Relaxed structures: Pnnm NiSb2(010) on Pnma BaCu2Se2(001)

6 cells of NiSb2(010) on 3 of BaCu2Se2(001), with [100] along [1-10]; the film is strained by +0.8% and −1.0% in the plane and +0.1% along its normal. The learned potential PET-MAD placed the film on the substrate, for up to three pairs of terminations. DFT then relaxed up to 6 Å on each side of the interface, with the rest of the substrate held and the rest of the film rigid, and the same atoms of each slab alone.

The interface (30 Ba, 60 Cu, 24 Ni, 48 Sb and 60 Se atoms), relaxed in r2SCAN+rVV10:
222
Lattice="4.1754 9.5107 0 -12.5261 0 0 0 0 51.84" pbc="T T F"
Se -5.222 9.407 6.647
Se -1.047 9.407 6.647
Se 3.129 9.407 6.647
Ba -11.485 2.257 6.873
Ba -7.31 2.257 6.873
Ba -3.134 2.257 6.873
Ba -7.31 7.338 8.143
Ba -3.135 7.338 8.143
Ba 1.041 7.338 8.143
Se -9.394 4.642 8.23
Se -5.219 4.642 8.23
Se -1.043 4.642 8.23
Cu -9.393 0.481 8.981
Cu -5.218 0.481 8.981
Cu -1.042 0.481 8.981
Cu -7.307 4.056 9.638
Cu -3.132 4.056 9.638
Cu 1.044 4.056 9.638
Se -11.481 1.542 9.798
Se -7.306 1.542 9.798
Se -3.131 1.542 9.798
Se -5.219 7.985 10.538
Se -1.044 7.985 10.538
Se 3.132 7.985 10.538
Cu -9.394 5.466 10.583
Cu -5.218 5.466 10.583
Cu -1.043 5.466 10.583
Cu -7.304 8.923 11.377
Cu -3.129 8.923 11.377
Cu 1.047 8.923 11.377
Ba -9.395 2.296 12.043
Ba -5.219 2.296 12.043
Ba -1.044 2.296 12.043
Se -7.307 4.961 11.958
Se -3.131 4.961 11.958
Se 1.044 4.961 11.958
Ba -9.395 7.051 13.606
Ba -5.219 7.051 13.606
Ba -1.044 7.051 13.606
Se -11.482 0.206 13.691
Se -7.307 0.206 13.691
Se -3.131 0.206 13.691
Cu -7.307 4.232 14.315
Cu -3.131 4.232 14.315
Cu 1.044 4.232 14.315
Cu -9.395 0.739 15.047
Cu -5.219 0.739 15.047
Cu -1.044 0.739 15.047
Se -9.395 3.241 15.092
Se -5.219 3.241 15.092
Se -1.044 3.241 15.092
Se -7.307 6.269 15.933
Se -3.132 6.269 15.933
Se 1.044 6.269 15.933
Cu -7.307 8.771 15.978
Cu -3.131 8.771 15.978
Cu 1.044 8.771 15.978
Cu -9.395 5.279 16.71
Cu -5.219 5.279 16.71
Cu -1.044 5.279 16.71
Se -5.219 9.305 17.334
Se -1.044 9.305 17.334
Se 3.131 9.305 17.334
Ba -7.307 2.459 17.419
Ba -3.131 2.459 17.419
Ba 1.044 2.459 17.419
Ba -7.307 7.215 18.982
Ba -3.132 7.215 18.982
Ba 1.044 7.215 18.982
Se -9.395 4.549 19.066
Se -5.219 4.549 19.066
Se -1.044 4.549 19.066
Cu -9.395 0.523 19.691
Cu -5.219 0.523 19.691
Cu -1.044 0.523 19.691
Cu -7.307 4.016 20.422
Cu -3.131 4.016 20.422
Cu 1.044 4.016 20.422
Se -11.482 1.514 20.468
Se -7.307 1.514 20.468
Se -3.131 1.514 20.468
Se -5.219 7.997 21.308
Se -1.044 7.997 21.308
Se 3.131 7.997 21.308
Cu -9.395 5.495 21.354
Cu -5.219 5.495 21.354
Cu -1.044 5.495 21.354
Cu -7.307 8.987 22.085
Cu -3.131 8.987 22.085
Cu 1.044 8.987 22.085
Se -7.307 4.961 22.71
Se -3.131 4.961 22.71
Se 1.044 4.961 22.71
Ba -9.395 2.296 22.795
Ba -5.219 2.296 22.795
Ba -1.044 2.296 22.795
Se -11.482 0.206 24.442
Se -7.307 0.206 24.442
Se -3.131 0.206 24.442
Ba -9.395 7.051 24.358
Ba -5.219 7.051 24.358
Ba -1.044 7.051 24.358
Cu -7.307 4.232 25.067
Cu -3.131 4.232 25.067
Cu 1.044 4.232 25.067
Cu -9.395 0.739 25.798
Cu -5.219 0.739 25.798
Cu -1.044 0.739 25.798
Se -9.395 3.241 25.844
Se -5.219 3.241 25.844
Se -1.044 3.241 25.844
Se -7.307 6.269 26.684
Se -3.132 6.269 26.684
Se 1.044 6.269 26.684
Cu -7.307 8.771 26.73
Cu -3.131 8.771 26.73
Cu 1.044 8.771 26.73
Cu -9.395 5.279 27.461
Cu -5.219 5.279 27.461
Cu -1.044 5.279 27.461
Se -1.04 9.302 28.041
Se -5.223 9.323 28.1
Se 3.144 9.339 28.083
Ba -7.278 2.454 28.186
Ba -3.132 2.487 28.155
Ba 1.016 2.491 28.163
Ba -7.331 7.138 29.647
Ba 1.078 7.253 29.688
Se -9.48 4.548 29.829
Se -5.232 4.473 29.824
Se -1.102 4.619 29.846
Ba -3.133 7.309 29.819
Cu -5.098 0.54 30.376
Cu -9.378 0.786 30.37
Cu -0.911 0.552 30.541
Se -3.043 1.485 31.128
Se -11.393 1.663 31.192
Se -7.256 1.235 31.288
Cu -7.796 3.577 31.287
Cu -3.16 3.935 31.255
Cu 0.877 4.119 31.334
Cu -1.206 5.628 32.044
Se -5.419 6.937 32.042
Se 3.235 7.759 31.951
Se -0.79 8.197 32.009
Cu -9.461 5.322 32.271
Cu -5.496 4.574 32.414
Cu -7.731 9.472 32.69
Cu 1.235 7.873 33.209
Cu -6.223 0.586 33.404
Sb -4.38 2.521 33.517
Sb 0.826 5.073 33.746
Sb -8.046 3.738 33.809
Sb -2.538 6.614 33.986
Sb -5.908 8.373 34.112
Sb -1.35 0.628 34.152
Ni -5.879 4.135 34.935
Ni -9.383 5.608 34.904
Ni -11.449 0.868 34.992
Ni -0.211 7.066 35.028
Ni -3.647 8.758 35.017
Ni -2.443 2.574 35.102
Sb -9.026 1.47 35.583
Sb -0.018 3.037 35.671
Sb -7.043 6.242 35.683
Sb -1.334 9.243 35.711
Sb -3.579 4.656 35.793
Sb 2.103 7.747 35.761
Sb -6.314 2.927 37.075
Sb -9.804 4.52 37.117
Sb -2.846 1.37 37.199
Sb -0.774 6.097 37.202
Sb -4.205 7.723 37.208
Sb -7.695 9.304 37.185
Ni -5.162 0.828 38.026
Ni -8.626 2.43 37.997
Ni 0.414 3.996 38.03
Ni -6.559 7.172 38.04
Ni -3.095 5.595 38.094
Ni 2.496 8.763 38.068
Sb -7.484 0.309 38.915
Sb -10.935 1.881 38.905
Sb -1.909 3.465 38.926
Sb -5.432 5.009 38.889
Sb -8.881 6.608 38.898
Sb 0.167 8.2 38.919
Sb -1.227 0.312 40.298
Sb -4.706 1.897 40.298
Sb -8.186 3.482 40.298
Sb 0.861 5.067 40.298
Sb -2.618 6.653 40.298
Sb -6.098 8.238 40.298
Ni -11.417 0.847 41.172
Ni -2.37 2.432 41.172
Ni -5.85 4.017 41.172
Ni -9.329 5.602 41.172
Ni -0.282 7.187 41.172
Ni -3.762 8.772 41.172
Sb -9.085 1.372 42.018
Sb -0.038 2.957 42.018
Sb -3.518 4.542 42.018
Sb -6.997 6.127 42.018
Sb 2.049 7.713 42.018
Sb -1.43 9.298 42.018
Sb -2.747 1.55 43.614
Sb -6.226 3.135 43.614
Sb -9.705 4.72 43.614
Sb -0.659 6.305 43.614
Sb -4.138 7.89 43.614
Sb -7.618 9.475 43.614
Ni -5.136 0.899 44.139
Ni -8.615 2.485 44.139
Ni 0.431 4.07 44.139
Ni -3.048 5.655 44.139
Ni -6.528 7.24 44.139
Ni 2.519 8.825 44.139
Sb -7.37 0.602 45.251
Sb -10.849 2.187 45.251
Sb -1.802 3.772 45.251
Sb -5.282 5.357 45.251
Sb -8.761 6.942 45.251
Sb 0.285 8.527 45.251

The strained slab of Pnnm NiSb2(010) alone (24 Ni and 48 Sb atoms), relaxed in r2SCAN+rVV10:
72
Lattice="4.1754 9.5107 0 -12.5261 0 0 0 0 25.6" pbc="T T F"
Sb -1.134 0.61 7.149
Sb -4.613 2.195 7.149
Sb -8.092 3.78 7.149
Sb 0.954 5.365 7.149
Sb -2.526 6.951 7.149
Sb -6.005 8.535 7.149
Ni -11.413 0.925 8.24
Ni -2.366 2.51 8.24
Ni -5.846 4.096 8.24
Ni -9.325 5.68 8.24
Ni -0.279 7.266 8.24
Ni -3.759 8.851 8.24
Sb -9.025 1.561 8.793
Sb 0.022 3.146 8.793
Sb -3.457 4.731 8.793
Sb -6.937 6.316 8.793
Sb 2.109 7.902 8.793
Sb -1.37 9.487 8.793
Sb -2.858 1.351 10.345
Sb -6.338 2.936 10.345
Sb -9.817 4.521 10.345
Sb -0.77 6.106 10.345
Sb -4.25 7.691 10.345
Sb -7.729 9.276 10.345
Ni -5.175 0.839 11.236
Ni -8.655 2.424 11.236
Ni 0.392 4.009 11.236
Ni -3.088 5.594 11.236
Ni -6.567 7.179 11.236
Ni 2.479 8.764 11.236
Sb -7.506 0.287 12.096
Sb -10.985 1.872 12.096
Sb -1.939 3.457 12.096
Sb -5.418 5.042 12.096
Sb -8.898 6.627 12.096
Sb 0.149 8.212 12.096
Sb -1.246 0.306 13.488
Sb -4.725 1.892 13.488
Sb -8.205 3.477 13.488
Sb 0.842 5.062 13.488
Sb -2.637 6.647 13.488
Sb -6.117 8.232 13.488
Ni -11.436 0.841 14.361
Ni -2.389 2.426 14.361
Ni -5.868 4.011 14.361
Ni -9.348 5.596 14.361
Ni -0.301 7.181 14.361
Ni -3.781 8.767 14.361
Sb -9.104 1.366 15.208
Sb -0.057 2.951 15.208
Sb -3.537 4.537 15.208
Sb -7.016 6.122 15.208
Sb 2.03 7.707 15.208
Sb -1.449 9.292 15.208
Sb -2.765 1.544 16.803
Sb -6.245 3.129 16.803
Sb -9.724 4.714 16.803
Sb -0.678 6.299 16.803
Sb -4.157 7.884 16.803
Sb -7.637 9.47 16.803
Ni -5.155 0.894 17.329
Ni -8.634 2.479 17.329
Ni 0.412 4.064 17.329
Ni -3.067 5.649 17.329
Ni -6.547 7.234 17.329
Ni 2.5 8.819 17.329
Sb -7.388 0.596 18.441
Sb -10.868 2.181 18.441
Sb -1.821 3.766 18.441
Sb -5.301 5.351 18.441
Sb -8.78 6.936 18.441
Sb 0.266 8.522 18.441

The interface (30 Ba, 60 Cu, 24 Ni, 48 Sb and 60 Se atoms), relaxed in r2SCAN+rVV10:
222
Lattice="4.1754 9.5107 0 -12.5261 0 0 0 0 53.76" pbc="T T F"
Se -7.302 6.055 7.351
Se -3.126 6.055 7.351
Se 1.049 6.055 7.351
Cu -7.31 8.428 7.845
Cu -3.135 8.428 7.845
Cu 1.041 8.428 7.845
Cu -9.39 5.602 8.318
Cu -5.215 5.602 8.318
Cu -1.039 5.602 8.318
Se -5.22 9.509 8.601
Se -1.045 9.509 8.601
Se 3.13 9.509 8.601
Ba -7.308 2.58 8.852
Ba -3.133 2.58 8.852
Ba 1.042 2.58 8.852
Se -9.391 4.534 10.544
Se -5.216 4.534 10.544
Se -1.041 4.534 10.544
Ba -7.306 7.178 10.526
Ba -3.131 7.178 10.526
Ba 1.044 7.178 10.526
Cu -9.395 0.508 10.991
Cu -5.219 0.508 10.991
Cu -1.044 0.508 10.991
Se -11.482 1.477 11.869
Se -7.307 1.477 11.869
Se -3.132 1.477 11.869
Cu -7.304 3.968 11.878
Cu -3.129 3.968 11.878
Cu 1.046 3.968 11.878
Se -5.219 7.997 12.746
Se -1.044 7.997 12.746
Se 3.131 7.997 12.746
Cu -9.395 5.495 12.792
Cu -5.219 5.495 12.792
Cu -1.044 5.495 12.792
Cu -7.307 8.987 13.523
Cu -3.131 8.987 13.523
Cu 1.044 8.987 13.523
Se -7.307 4.961 14.148
Se -3.131 4.961 14.148
Se 1.044 4.961 14.148
Ba -9.395 2.296 14.232
Ba -5.219 2.296 14.232
Ba -1.044 2.296 14.232
Ba -9.395 7.051 15.795
Ba -5.219 7.051 15.795
Ba -1.044 7.051 15.795
Se -11.482 0.206 15.88
Se -7.307 0.206 15.88
Se -3.131 0.206 15.88
Cu -7.307 4.232 16.505
Cu -3.131 4.232 16.505
Cu 1.044 4.232 16.505
Cu -9.395 0.739 17.236
Cu -5.219 0.739 17.236
Cu -1.044 0.739 17.236
Se -9.395 3.241 17.281
Se -5.219 3.241 17.281
Se -1.044 3.241 17.281
Se -7.307 6.269 18.122
Se -3.132 6.269 18.122
Se 1.044 6.269 18.122
Cu -7.307 8.771 18.168
Cu -3.131 8.771 18.168
Cu 1.044 8.771 18.168
Cu -9.395 5.279 18.899
Cu -5.219 5.279 18.899
Cu -1.044 5.279 18.899
Se -5.219 9.305 19.523
Se -1.044 9.305 19.523
Se 3.131 9.305 19.523
Ba -7.307 2.459 19.608
Ba -3.131 2.459 19.608
Ba 1.044 2.459 19.608
Ba -7.307 7.215 21.171
Ba -3.132 7.215 21.171
Ba 1.044 7.215 21.171
Se -9.395 4.549 21.256
Se -5.219 4.549 21.256
Se -1.044 4.549 21.256
Cu -9.395 0.523 21.88
Cu -5.219 0.523 21.88
Cu -1.044 0.523 21.88
Cu -7.307 4.016 22.611
Cu -3.131 4.016 22.611
Cu 1.044 4.016 22.611
Se -11.482 1.514 22.657
Se -7.307 1.514 22.657
Se -3.131 1.514 22.657
Cu -9.395 5.495 23.543
Cu -5.219 5.495 23.543
Cu -1.044 5.495 23.543
Se -5.219 7.997 23.498
Se -1.044 7.997 23.498
Se 3.131 7.997 23.498
Cu -7.307 8.987 24.275
Cu -3.131 8.987 24.275
Cu 1.044 8.987 24.275
Se -7.307 4.961 24.899
Se -3.131 4.961 24.899
Se 1.044 4.961 24.899
Ba -9.395 2.296 24.984
Ba -5.219 2.296 24.984
Ba -1.044 2.296 24.984
Ba -9.395 7.051 26.547
Ba -5.219 7.051 26.547
Ba -1.044 7.051 26.547
Se -11.482 0.206 26.631
Se -7.307 0.206 26.631
Se -3.131 0.206 26.631
Cu -7.307 4.232 27.256
Cu -3.131 4.232 27.256
Cu 1.044 4.232 27.256
Cu -9.395 0.739 27.987
Cu -5.219 0.739 27.987
Cu -1.044 0.739 27.987
Se -9.395 3.241 28.033
Se -5.219 3.241 28.033
Se -1.044 3.241 28.033
Se 1.013 6.262 28.845
Se -7.302 6.343 28.897
Se -3.132 6.31 28.873
Cu -3.184 8.795 28.922
Cu 1.054 8.773 28.921
Cu -7.312 8.815 28.962
Cu -9.383 5.309 29.583
Cu -5.222 5.317 29.621
Cu -1.092 5.27 29.708
Ba -7.299 2.444 30.309
Ba 1.045 2.529 30.251
Se -1.039 9.3 30.276
Se 3.124 9.337 30.313
Ba -3.149 2.467 30.405
Se -5.231 9.381 30.372
Se -9.359 4.622 31.855
Se -5.208 4.748 31.937
Ba 0.962 7.098 31.891
Se -1.119 4.585 32.037
Ba -3.213 7.34 31.956
Ba -7.349 7.269 32.104
Cu -5.128 0.563 32.605
Cu -0.966 0.747 32.67
Cu -9.247 0.595 32.887
Cu -7.251 3.981 32.93
Cu 1.098 4.108 33.123
Cu -3.195 4.125 33.157
Se -11.382 1.718 33.25
Se -7.052 1.52 33.533
Se -3.031 0.183 33.64
Sb -1.708 7.296 35.041
Sb -5.357 8.667 35.012
Sb 1.52 5.686 35.138
Sb -3.965 2.815 35.159
Sb -7.576 4.365 35.328
Sb -0.316 0.921 35.406
Ni -2.824 0.656 36.032
Ni -6.337 2.151 35.986
Ni -4 6.912 36.177
Ni -7.585 8.426 36.247
Ni -9.76 3.749 36.288
Ni -0.687 5.354 36.296
Sb -8.695 1.484 36.777
Sb -1.002 9.463 36.826
Sb 2.522 7.895 36.861
Sb 0.444 3.237 36.987
Sb -3.014 4.763 36.98
Sb -6.379 6.356 36.955
Sb -2.369 1.627 38.317
Sb -5.83 3.189 38.278
Sb -11.38 0.054 38.41
Sb -9.252 4.845 38.42
Sb -0.227 6.44 38.438
Sb -3.675 8.01 38.37
Ni -9.049 0.598 39.219
Ni -0.041 2.176 39.25
Ni -3.511 3.732 39.237
Ni -1.382 8.557 39.246
Ni -6.915 5.333 39.254
Ni 2.094 6.965 39.255
Sb -6.731 1.157 40.094
Sb -10.217 2.727 40.115
Sb -1.19 4.31 40.138
Sb -4.611 5.892 40.123
Sb -8.116 7.465 40.137
Sb 0.932 9.093 40.104
Sb -0.467 1.126 41.506
Sb -3.946 2.711 41.506
Sb -7.425 4.296 41.506
Sb 1.621 5.881 41.506
Sb -1.858 7.466 41.506
Sb -5.338 9.052 41.506
Ni -2.803 0.592 42.379
Ni -6.282 2.177 42.379
Ni -9.762 3.762 42.379
Ni -0.715 5.347 42.379
Ni -4.194 6.932 42.379
Ni -7.674 8.517 42.379
Sb -5.134 0.066 43.226
Sb -8.614 1.651 43.226
Sb 0.433 3.236 43.226
Sb -3.047 4.822 43.226
Sb -6.526 6.407 43.226
Sb 2.52 7.992 43.226
Sb -2.426 1.474 44.821
Sb -5.906 3.059 44.821
Sb -9.385 4.644 44.821
Sb -0.339 6.229 44.821
Sb -3.818 7.814 44.821
Sb -7.298 9.399 44.821
Ni -9.083 0.539 45.347
Ni -0.037 2.124 45.347
Ni -3.516 3.709 45.347
Ni -6.996 5.294 45.347
Ni 2.051 6.879 45.347
Ni -1.428 8.464 45.347
Sb -6.85 0.836 46.458
Sb -10.329 2.422 46.458
Sb -1.283 4.007 46.458
Sb -4.762 5.592 46.458
Sb -8.241 7.177 46.458
Sb 0.805 8.762 46.458

The interface (30 Ba, 60 Cu, 24 Ni, 48 Sb and 60 Se atoms), relaxed in r2SCAN+rVV10:
222
Lattice="4.1754 9.5107 0 -12.5261 0 0 0 0 53.76" pbc="T T F"
Se -9.375 3.125 7.124
Se -5.199 3.125 7.124
Se -1.024 3.125 7.124
Cu -7.283 4.254 7.31
Cu -3.107 4.254 7.31
Cu 1.068 4.254 7.31
Cu -9.392 1.033 7.949
Cu -5.217 1.033 7.949
Cu -1.042 1.033 7.949
Se -7.313 6.386 8.309
Se -3.137 6.386 8.309
Se 1.038 6.386 8.309
Cu -7.304 8.759 8.74
Cu -3.129 8.759 8.74
Cu 1.047 8.759 8.74
Cu -9.4 5.445 8.997
Cu -5.225 5.445 8.997
Cu -1.05 5.445 8.997
Se -5.218 9.28 9.83
Se -1.042 9.28 9.83
Se 3.133 9.28 9.83
Ba -7.304 2.587 9.934
Ba -3.129 2.587 9.934
Ba 1.046 2.587 9.934
Se -9.394 4.588 11.494
Se -5.219 4.588 11.494
Se -1.043 4.588 11.494
Ba -7.307 7.135 11.482
Ba -3.132 7.135 11.482
Ba 1.043 7.135 11.482
Cu -9.395 0.523 12.152
Cu -5.219 0.523 12.152
Cu -1.044 0.523 12.152
Se -11.482 1.514 12.929
Se -7.307 1.514 12.929
Se -3.131 1.514 12.929
Cu -7.307 4.016 12.883
Cu -3.131 4.016 12.883
Cu 1.044 4.016 12.883
Cu -9.395 5.495 13.815
Cu -5.219 5.495 13.815
Cu -1.044 5.495 13.815
Se -5.219 7.997 13.769
Se -1.044 7.997 13.769
Se 3.131 7.997 13.769
Cu -7.307 8.987 14.546
Cu -3.131 8.987 14.546
Cu 1.044 8.987 14.546
Se -7.307 4.961 15.171
Se -3.131 4.961 15.171
Se 1.044 4.961 15.171
Ba -9.395 2.296 15.255
Ba -5.219 2.296 15.255
Ba -1.044 2.296 15.255
Ba -9.395 7.051 16.819
Ba -5.219 7.051 16.819
Ba -1.044 7.051 16.819
Se -11.482 0.206 16.903
Se -7.307 0.206 16.903
Se -3.131 0.206 16.903
Cu -7.307 4.232 17.528
Cu -3.131 4.232 17.528
Cu 1.044 4.232 17.528
Cu -9.395 0.739 18.259
Cu -5.219 0.739 18.259
Cu -1.044 0.739 18.259
Se -9.395 3.241 18.305
Se -5.219 3.241 18.305
Se -1.044 3.241 18.305
Se -7.307 6.269 19.145
Se -3.132 6.269 19.145
Se 1.044 6.269 19.145
Cu -7.307 8.771 19.191
Cu -3.131 8.771 19.191
Cu 1.044 8.771 19.191
Cu -9.395 5.279 19.922
Cu -5.219 5.279 19.922
Cu -1.044 5.279 19.922
Se -5.219 9.305 20.547
Se -1.044 9.305 20.547
Se 3.131 9.305 20.547
Ba -7.307 2.459 20.631
Ba -3.131 2.459 20.631
Ba 1.044 2.459 20.631
Ba -7.307 7.215 22.194
Ba -3.132 7.215 22.194
Ba 1.044 7.215 22.194
Se -9.395 4.549 22.279
Se -5.219 4.549 22.279
Se -1.044 4.549 22.279
Cu -9.395 0.523 22.904
Cu -5.219 0.523 22.904
Cu -1.044 0.523 22.904
Cu -7.307 4.016 23.635
Cu -3.131 4.016 23.635
Cu 1.044 4.016 23.635
Se -11.482 1.514 23.68
Se -7.307 1.514 23.68
Se -3.131 1.514 23.68
Se -5.219 7.997 24.521
Se -1.044 7.997 24.521
Se 3.131 7.997 24.521
Cu -9.395 5.495 24.567
Cu -5.219 5.495 24.567
Cu -1.044 5.495 24.567
Cu -7.307 8.987 25.298
Cu -3.131 8.987 25.298
Cu 1.044 8.987 25.298
Se -7.307 4.961 25.922
Se -3.131 4.961 25.922
Se 1.044 4.961 25.922
Ba -9.395 2.296 26.007
Ba -5.219 2.296 26.007
Ba -1.044 2.296 26.007
Se -11.49 0.239 27.615
Se -7.303 0.235 27.627
Se -3.142 0.221 27.635
Ba -5.214 7.095 27.552
Ba -1.068 7.095 27.564
Ba 3.109 7.082 27.554
Cu -7.301 4.198 28.294
Cu -3.128 4.245 28.344
Cu 1.05 4.204 28.298
Cu -9.384 0.694 29.029
Cu -5.228 0.7 29.046
Cu -1.059 0.68 29.035
Se -9.384 3.182 29.048
Se -5.216 3.206 29.1
Se -1.047 3.182 29.066
Se -7.318 6.29 29.755
Se 1.019 6.263 29.831
Se -3.179 6.346 29.886
Cu -7.304 8.828 29.896
Cu -3.128 8.839 29.963
Cu 1.032 8.781 29.951
Cu -1.114 5.255 30.484
Cu -9.38 5.202 30.584
Cu -5.252 5.253 30.591
Se -5.229 9.343 31.3
Se -1.032 9.333 31.311
Se 3.127 9.335 31.307
Ba -3.138 2.437 31.497
Ba 1.08 2.501 31.507
Ba -7.329 2.473 31.574
Ba -7.291 7.133 32.713
Se -1.102 4.618 32.827
Se -9.332 4.6 32.885
Se -5.18 4.626 32.926
Ba 1.126 7.003 32.861
Ba -3.074 7.278 33.022
Sb -7.742 1.003 35.134
Sb -11.089 2.564 35.185
Sb -0.22 9.042 35.282
Sb -1.977 4.275 35.448
Sb -5.523 5.771 35.516
Sb -9.148 7.443 35.526
Ni -5.567 1.396 36.441
Ni -8.887 2.898 36.412
Ni 0.276 4.497 36.443
Ni -3.266 6.167 36.422
Ni -6.832 7.742 36.416
Ni 2.096 9.35 36.444
Sb -12.148 0.462 36.951
Sb -0.885 6.749 37.025
Sb -4.426 8.381 36.988
Sb -3.187 1.965 37.051
Sb -6.581 3.55 37.117
Sb -9.943 5.107 37.085
Sb -5.901 0.258 38.601
Sb -9.391 1.83 38.579
Sb -0.324 3.42 38.584
Sb -3.796 5.044 38.577
Sb -7.276 6.626 38.575
Sb 1.751 8.193 38.592
Ni -11.701 1.312 39.445
Ni -2.659 2.924 39.45
Ni -6.127 4.503 39.459
Ni -9.59 6.075 39.462
Ni -0.558 7.657 39.467
Ni -4.039 9.25 39.456
Sb -1.493 0.783 40.318
Sb -4.973 2.363 40.329
Sb -8.454 3.928 40.321
Sb 0.603 5.512 40.318
Sb -2.881 7.115 40.327
Sb -6.358 8.704 40.321
Sb -7.754 0.793 41.713
Sb -11.233 2.378 41.713
Sb -2.187 3.963 41.713
Sb -5.666 5.548 41.713
Sb -9.146 7.133 41.713
Sb -0.099 8.718 41.713
Ni -5.418 1.327 42.586
Ni -8.897 2.912 42.586
Ni 0.15 4.497 42.586
Ni -3.33 6.083 42.586
Ni -6.809 7.668 42.586
Ni 2.237 9.253 42.586
Sb -12.132 0.268 43.433
Sb -3.086 1.853 43.433
Sb -6.565 3.438 43.433
Sb -10.045 5.023 43.433
Sb -0.998 6.608 43.433
Sb -4.478 8.193 43.433
Sb -5.794 0.445 45.028
Sb -9.273 2.03 45.028
Sb -0.227 3.615 45.028
Sb -3.706 5.2 45.028
Sb -7.186 6.786 45.028
Sb 1.861 8.371 45.028
Ni -11.663 1.38 45.554
Ni -2.616 2.965 45.554
Ni -6.096 4.55 45.554
Ni -9.575 6.135 45.554
Ni -0.529 7.72 45.554
Ni -4.008 9.306 45.554
Sb -1.37 1.082 46.665
Sb -4.85 2.667 46.665
Sb -8.329 4.253 46.665
Sb 0.717 5.838 46.665
Sb -2.762 7.423 46.665
Sb -6.242 9.008 46.665
